Relaxed structures: Fm-3m Pt(110) on P213 ZrOS(110)

4 cells of Pt(110) on 1 of ZrOS(110), with [1-10] along [001]; the film is strained by +2.6% and +2.6% in the plane and −2.4% along its normal. The learned potential PET-MAD placed the film on the substrate, for up to three pairs of terminations. DFT then relaxed up to 6 Å on each side of the interface, with the rest of the substrate held and the rest of the film rigid, and the same atoms of each slab alone.

The interface (O20Pt36S20Zr20), relaxed in r2SCAN+rVV10:
96
Lattice="5.708 0 0 0 8.0724 0 0 0 44.8" pbc="T T F"
S 5.125 6.307 6.631
S 0.274 2.587 7.124
O 2.346 5.165 7.402
Zr 4.727 0.52 7.65
O 3.213 1.991 7.942
Zr 3.85 4.045 7.962
Zr 1.07 5.971 8.674
O 0.639 8.054 8.671
O 5.167 4.804 9.339
Zr 1.822 1.511 9.377
S 3.314 7.425 9.428
S 2.386 4.021 10.071
S 5.21 2.026 10.678
O 2.308 1.268 11.393
Zr 4.704 4.633 11.385
S 0.479 6.715 11.388
Zr 3.876 0 11.961
O 3.394 6.054 12.153
O 0.54 4.036 12.643
Zr 1.022 2.018 12.835
O 5.168 0.764 13.407
S 3.327 3.367 13.407
Zr 1.832 5.482 13.407
S 2.381 0 14.076
S 5.235 6.054 14.756
Zr 4.686 0.572 15.425
S 0.473 2.687 15.425
O 2.314 5.291 15.425
Zr 3.876 4.036 15.998
O 3.394 2.018 16.189
O 0.54 0 16.68
Zr 1.022 6.054 16.871
Zr 1.832 1.446 17.443
O 5.168 4.8 17.443
S 3.327 7.404 17.443
S 2.381 4.036 18.112
S 5.235 2.018 18.793
O 2.314 1.254 19.461
Zr 4.686 4.609 19.461
S 0.473 6.723 19.461
Zr 3.876 0 20.034
O 3.394 6.054 20.225
O 0.54 4.036 20.716
Zr 1.029 2.03 20.894
O 5.159 0.8 21.458
S 3.343 3.365 21.475
Zr 1.841 5.466 21.502
S 2.367 0.007 22.177
S 5.231 6.111 22.732
Zr 4.646 0.646 23.458
S 0.514 2.684 23.498
O 2.273 5.212 23.544
Zr 3.974 4.117 24.062
O 3.417 2.111 24.342
O 0.42 0.05 24.76
Zr 0.93 6.101 24.92
Zr 1.829 1.353 25.439
O 5.191 4.849 25.379
S 3.308 7.344 25.37
S 2.311 4.279 26.602
Pt 0.792 2.773 27.384
Pt 3.863 2.81 27.406
Pt 0.863 7.123 27.573
Pt 3.814 7.179 27.587
Pt 2.318 1.032 28.827
Pt 5.189 1.064 28.847
Pt 5.179 5.061 28.798
Pt 2.326 5.161 28.757
Pt 0.912 3.101 30.184
Pt 3.745 3.102 30.176
Pt 3.775 7.144 30.21
Pt 0.905 7.136 30.267
Pt 2.352 1.084 31.544
Pt 2.345 5.095 31.5
Pt 5.194 5.109 31.529
Pt 5.196 1.093 31.553
Pt 0.934 3.087 32.907
Pt 3.788 3.087 32.907
Pt 0.934 7.124 32.907
Pt 3.788 7.124 32.907
Pt 2.364 1.071 34.236
Pt 5.218 1.071 34.236
Pt 2.364 5.107 34.236
Pt 5.218 5.107 34.236
Pt 0.939 3.091 35.562
Pt 3.793 3.091 35.562
Pt 0.939 7.127 35.562
Pt 3.793 7.127 35.562
Pt 2.372 1.072 37.077
Pt 5.226 1.072 37.077
Pt 2.372 5.109 37.077
Pt 5.226 5.109 37.077
Pt 0.949 3.09 38.163
Pt 3.803 3.09 38.163
Pt 0.949 7.127 38.163
Pt 3.803 7.127 38.163

The strained slab of Fm-3m Pt(110) alone (Pt36), relaxed in r2SCAN+rVV10:
36
Lattice="5.708 0 0 0 8.0724 0 0 0 24" pbc="T T F"
Pt 1.305 3.027 6.753
Pt 4.156 3.027 6.753
Pt 1.303 7.063 6.754
Pt 4.159 7.064 6.754
Pt 2.665 1.008 7.825
Pt 5.519 1.011 7.825
Pt 2.664 5.046 7.825
Pt 5.519 5.044 7.824
Pt 1.017 3.028 9.352
Pt 3.871 3.028 9.352
Pt 1.017 7.064 9.352
Pt 3.871 7.064 9.352
Pt 2.409 1.01 10.625
Pt 5.263 1.009 10.624
Pt 2.408 5.045 10.625
Pt 5.263 5.046 10.624
Pt 0.992 3.027 12.009
Pt 3.846 3.027 12.009
Pt 0.992 7.064 12.009
Pt 3.846 7.064 12.009
Pt 2.422 1.011 13.337
Pt 5.276 1.011 13.337
Pt 2.422 5.047 13.337
Pt 5.276 5.047 13.337
Pt 0.997 3.031 14.663
Pt 3.851 3.031 14.663
Pt 0.997 7.067 14.663
Pt 3.851 7.067 14.663
Pt 2.43 1.012 16.178
Pt 5.284 1.012 16.178
Pt 2.43 5.049 16.178
Pt 5.284 5.049 16.178
Pt 1.007 3.03 17.265
Pt 3.861 3.03 17.265
Pt 1.007 7.066 17.265
Pt 3.861 7.066 17.265
